Relaxed crystal structures

PdSeO3 (P21/m), relaxed in vdW-DF-cx:
{"group": "P2_1/m", "cell": {"a": 3.841, "b": 6.36, "c": 6.173, "beta": 96.25}, "sites": [["Pd", "2a", 0, 0, 0], ["Se", "2e", 0.4397, 0.25, 0.6677], ["O", "2e", 0.298, 0.25, 0.944], ["O", "4f", 0.2868, 0.5362, 0.2922]]}

Rb4Pd2O(AsO4)2 (P42/m), relaxed in vdW-DF-cx:
{"group": "P4_2/m", "cell": {"a": 10.514, "c": 5.506}, "sites": [["Pd", "4j", 0.1287, 0.064, 0], ["As", "4j", 0.2614, 0.2206, 0.5], ["Rb", "4j", 0.3649, 0.9079, 0.5], ["Rb", "4j", 0.4454, 0.2957, 0], ["O", "2e", 0, 0, 0.25], ["O", "8k", 0.2616, 0.1244, 0.2445], ["O", "4j", 0.1507, 0.3355, 0.5], ["O", "4j", 0.4106, 0.2852, 0.5]]}

PdS2O7 (Cmcm), relaxed in vdW-DF-cx:
{"group": "Cmcm", "cell": {"a": 12.614, "b": 7.222, "c": 6.158}, "sites": [["Pd", "4a", 0, 0, 0], ["S", "8g", 0.1147, 0.3076, 0.25], ["O", "4c", 0, 0.4212, 0.25], ["O", "8g", 0.1933, 0.4486, 0.25], ["O", "16h", 0.1129, 0.1942, 0.0467]]}

PdS2O7 (P-4n2), relaxed in vdW-DF-cx:
{"group": "P-4n2", "cell": {"a": 10.954, "c": 5.174}, "sites": [["Pd", "2a", 0, 0, 0], ["Pd", "2b", 0, 0, 0.5], ["S", "8i", 0.0685, 0.2501, 0.3146], ["O", "4f", 0.2112, 0.2888, 0.25], ["O", "8i", 0.1018, 0.1506, 0.5076], ["O", "8i", 0.0194, 0.1974, 0.0727], ["O", "8i", 0.0052, 0.3513, 0.4236]]}

PdS2O7 (I4/m), relaxed in vdW-DF-cx:
{"group": "I4/m", "cell": {"a": 14.49, "c": 5.821}, "sites": [["Pd", "8f", 0.25, 0.25, 0.25], ["S", "8h", 0.3417, 0.0856, 0], ["S", "8h", 0.2086, 0.9372, 0], ["O", "8h", 0.3179, 0.976, 0], ["O", "8h", 0.4399, 0.0908, 0], ["O", "8h", 0.1469, 1.0135, 0], ["O", "16i", 0.2942, 0.1186, 0.2145], ["O", "16i", 0.2058, 0.8813, 0.2149]]}

PdSe2O7 (I4/m), relaxed in vdW-DF-cx:
{"group": "I4/m", "cell": {"a": 15.001, "c": 5.972}, "sites": [["Pd", "8f", 0.25, 0.25, 0.25], ["Se", "8h", 0.3488, 0.0908, 0], ["Se", "8h", 0.2075, 0.9357, 0], ["O", "8h", 0.3254, 0.9733, 0], ["O", "8h", 0.4557, 0.0983, 0], ["O", "8h", 0.1424, 0.0204, 0], ["O", "16i", 0.2951, 0.124, 0.2365], ["O", "16i", 0.2034, 0.8753, 0.2387]]}

PdS2O7 (P21/c), relaxed in vdW-DF-cx:
{"group": "P2_1/n", "cell": {"a": 10.475, "b": 10.465, "c": 5.838, "beta": 104.4}, "sites": [["Pd", "2a", 0, 0, 0], ["Pd", "2d", 0, 0, 0.5], ["S", "4e", 0.2489, 0.0896, 0.3589], ["S", "4e", 0.08, 0.7536, 0.3127], ["O", "4e", 0.276, 0.2302, 0.2501], ["O", "4e", 0.1409, 0.1302, 0.4697], ["O", "4e", 0.1241, 0.8518, 0.5047], ["O", "4e", 0.1965, 0.0078, 0.1445], ["O", "4e", -0.0058, 0.8119, 0.0938], ["O", "4e", 0.3674, 0.0434, 0.5122], ["O", "4e", 0.0321, 0.6362, 0.382]]}

PdS2O7 (I4/m), relaxed in vdW-DF-cx:
{"group": "I4/m", "cell": {"a": 14.84, "c": 5.956}, "sites": [["Pd", "8f", 0.25, 0.25, 0.25], ["S", "8h", 0.2131, 0.0745, 0], ["S", "8h", 0.3948, 0.1434, 0], ["O", "8h", 0.3239, 0.0575, 0], ["O", "8h", 0.1738, 0.9872, 0], ["O", "8h", 0.4826, 0.105, 0], ["O", "16i", 0.1952, 0.1265, 0.2106], ["O", "16i", 0.3736, 0.1952, 0.2094]]}

PdS2O7 (P63/m), relaxed in vdW-DF-cx:
{"group": "P6_3/m", "cell": {"a": 15.485, "c": 5.903}, "sites": [["Pd", "6g", 0.5, 0, 0], ["S", "6h", 0.3149, 0.9718, 0.25], ["S", "6h", 0.4903, 0.1671, 0.25], ["O", "6h", 0.3672, 0.0953, 0.25], ["O", "6h", 0.2103, 0.9347, 0.25], ["O", "6h", 0.5082, 0.2665, 0.25], ["O", "12i", 0.3523, 0.9479, 0.0387], ["O", "12i", 0.5242, 0.14, 0.0377]]}
